Relaxed structures from a DFT study of a single Cu adatom on bare TiN(100)

They can include metastable forms and reference structures, such as a clean host or a free molecule. Learned potentials proposed many of the starting structures, and made any amorphous part.

A clean slab (36 N and 36 Ti atoms), relaxed in r2SCAN+rVV10 with the first 36 atoms held:
72
Lattice="8.9612 0 0 0 8.9612 0 0 0 21.9" pbc="T T F"
N 0 0 2
N 2.987 0 2
N 5.974 0 2
Ti 1.494 1.494 2
Ti 4.481 1.494 2
Ti 7.468 1.494 2
N 0 2.987 2
N 2.987 2.987 2
N 5.974 2.987 2
Ti 1.494 4.481 2
Ti 4.481 4.481 2
Ti 7.468 4.481 2
N 0 5.974 2
N 2.987 5.974 2
N 5.974 5.974 2
Ti 1.494 7.468 2
Ti 4.481 7.468 2
Ti 7.468 7.468 2
Ti 0 0 4.112
Ti 2.987 0 4.112
Ti 5.974 0 4.112
N 1.494 1.494 4.112
N 4.481 1.494 4.112
N 7.468 1.494 4.112
Ti 0 2.987 4.112
Ti 2.987 2.987 4.112
Ti 5.974 2.987 4.112
N 1.494 4.481 4.112
N 4.481 4.481 4.112
N 7.468 4.481 4.112
Ti 0 5.974 4.112
Ti 2.987 5.974 4.112
Ti 5.974 5.974 4.112
N 1.494 7.468 4.112
N 4.481 7.468 4.112
N 7.468 7.468 4.112
N 0 0 6.239
N 2.987 0 6.239
N 5.974 0 6.239
Ti 1.494 1.494 6.224
Ti 4.481 1.494 6.224
Ti 7.468 1.494 6.224
N 0 2.987 6.239
N 2.987 2.987 6.239
N 5.974 2.987 6.239
Ti 1.494 4.481 6.224
Ti 4.481 4.481 6.224
Ti 7.468 4.481 6.224
N 0 5.974 6.239
N 2.987 5.974 6.239
N 5.974 5.974 6.239
Ti 1.494 7.468 6.224
Ti 4.481 7.468 6.224
Ti 7.468 7.468 6.224
Ti 0 0 8.234
Ti 2.987 0 8.234
Ti 5.974 0 8.234
Ti 0 2.987 8.234
Ti 2.987 2.987 8.234
Ti 5.974 2.987 8.234
Ti 0 5.974 8.234
Ti 2.987 5.974 8.234
Ti 5.974 5.974 8.234
N 1.494 1.494 8.39
N 4.481 1.494 8.39
N 7.468 1.494 8.39
N 1.494 4.481 8.39
N 4.481 4.481 8.39
N 7.468 4.481 8.39
N 1.494 7.468 8.39
N 4.481 7.468 8.39
N 7.468 7.468 8.39

A clean slab (36 N and 36 Ti atoms), relaxed in rev-vdW-DF2 with the first 36 atoms held:
72
Lattice="8.9612 0 0 0 8.9612 0 0 0 21.9" pbc="T T F"
N 0 0 2
N 2.987 0 2
N 5.974 0 2
Ti 1.494 1.494 2
Ti 4.481 1.494 2
Ti 7.468 1.494 2
N 0 2.987 2
N 2.987 2.987 2
N 5.974 2.987 2
Ti 1.494 4.481 2
Ti 4.481 4.481 2
Ti 7.468 4.481 2
N 0 5.974 2
N 2.987 5.974 2
N 5.974 5.974 2
Ti 1.494 7.468 2
Ti 4.481 7.468 2
Ti 7.468 7.468 2
Ti 0 0 4.112
Ti 2.987 0 4.112
Ti 5.974 0 4.112
N 1.494 1.494 4.112
N 4.481 1.494 4.112
N 7.468 1.494 4.112
Ti 0 2.987 4.112
Ti 2.987 2.987 4.112
Ti 5.974 2.987 4.112
N 1.494 4.481 4.112
N 4.481 4.481 4.112
N 7.468 4.481 4.112
Ti 0 5.974 4.112
Ti 2.987 5.974 4.112
Ti 5.974 5.974 4.112
N 1.494 7.468 4.112
N 4.481 7.468 4.112
N 7.468 7.468 4.112
N 0 0 6.244
N 2.987 0 6.244
N 5.974 0 6.244
Ti 1.494 1.494 6.225
Ti 4.481 1.494 6.225
Ti 7.468 1.494 6.225
N 0 2.987 6.244
N 2.987 2.987 6.244
N 5.974 2.987 6.244
Ti 1.494 4.481 6.225
Ti 4.481 4.481 6.225
Ti 7.468 4.481 6.225
N 0 5.974 6.244
N 2.987 5.974 6.244
N 5.974 5.974 6.244
Ti 1.494 7.468 6.225
Ti 4.481 7.468 6.225
Ti 7.468 7.468 6.225
Ti 0 0 8.241
Ti 2.987 0 8.241
Ti 5.974 0 8.241
Ti 0 2.987 8.241
Ti 2.987 2.987 8.241
Ti 5.974 2.987 8.241
Ti 0 5.974 8.241
Ti 2.987 5.974 8.241
Ti 5.974 5.974 8.241
N 1.494 1.494 8.397
N 4.481 1.494 8.397
N 7.468 1.494 8.397
N 1.494 4.481 8.397
N 4.481 4.481 8.397
N 7.468 4.481 8.397
N 1.494 7.468 8.397
N 4.481 7.468 8.397
N 7.468 7.468 8.397

A clean slab (36 N and 36 Ti atoms), relaxed in RPBE with the first 36 atoms held:
72
Lattice="8.9612 0 0 0 8.9612 0 0 0 21.9" pbc="T T F"
N 0 0 2
N 2.987 0 2
N 5.974 0 2
Ti 1.494 1.494 2
Ti 4.481 1.494 2
Ti 7.468 1.494 2
N 0 2.987 2
N 2.987 2.987 2
N 5.974 2.987 2
Ti 1.494 4.481 2
Ti 4.481 4.481 2
Ti 7.468 4.481 2
N 0 5.974 2
N 2.987 5.974 2
N 5.974 5.974 2
Ti 1.494 7.468 2
Ti 4.481 7.468 2
Ti 7.468 7.468 2
Ti 0 0 4.112
Ti 2.987 0 4.112
Ti 5.974 0 4.112
N 1.494 1.494 4.112
N 4.481 1.494 4.112
N 7.468 1.494 4.112
Ti 0 2.987 4.112
Ti 2.987 2.987 4.112
Ti 5.974 2.987 4.112
N 1.494 4.481 4.112
N 4.481 4.481 4.112
N 7.468 4.481 4.112
Ti 0 5.974 4.112
Ti 2.987 5.974 4.112
Ti 5.974 5.974 4.112
N 1.494 7.468 4.112
N 4.481 7.468 4.112
N 7.468 7.468 4.112
N 0 0 6.278
N 2.987 0 6.278
N 5.974 0 6.278
Ti 1.494 1.494 6.27
Ti 4.481 1.494 6.27
Ti 7.468 1.494 6.27
N 0 2.987 6.278
N 2.987 2.987 6.278
N 5.974 2.987 6.278
Ti 1.494 4.481 6.27
Ti 4.481 4.481 6.27
Ti 7.468 4.481 6.27
N 0 5.974 6.278
N 2.987 5.974 6.278
N 5.974 5.974 6.278
Ti 1.494 7.468 6.27
Ti 4.481 7.468 6.27
Ti 7.468 7.468 6.27
Ti 0 0 8.303
Ti 2.987 0 8.303
Ti 5.974 0 8.303
Ti 0 2.987 8.303
Ti 2.987 2.987 8.303
Ti 5.974 2.987 8.303
Ti 0 5.974 8.303
Ti 2.987 5.974 8.303
Ti 5.974 5.974 8.303
N 1.494 1.494 8.481
N 4.481 1.494 8.481
N 7.468 1.494 8.481
N 1.494 4.481 8.481
N 4.481 4.481 8.481
N 7.468 4.481 8.481
N 1.494 7.468 8.481
N 4.481 7.468 8.481
N 7.468 7.468 8.481
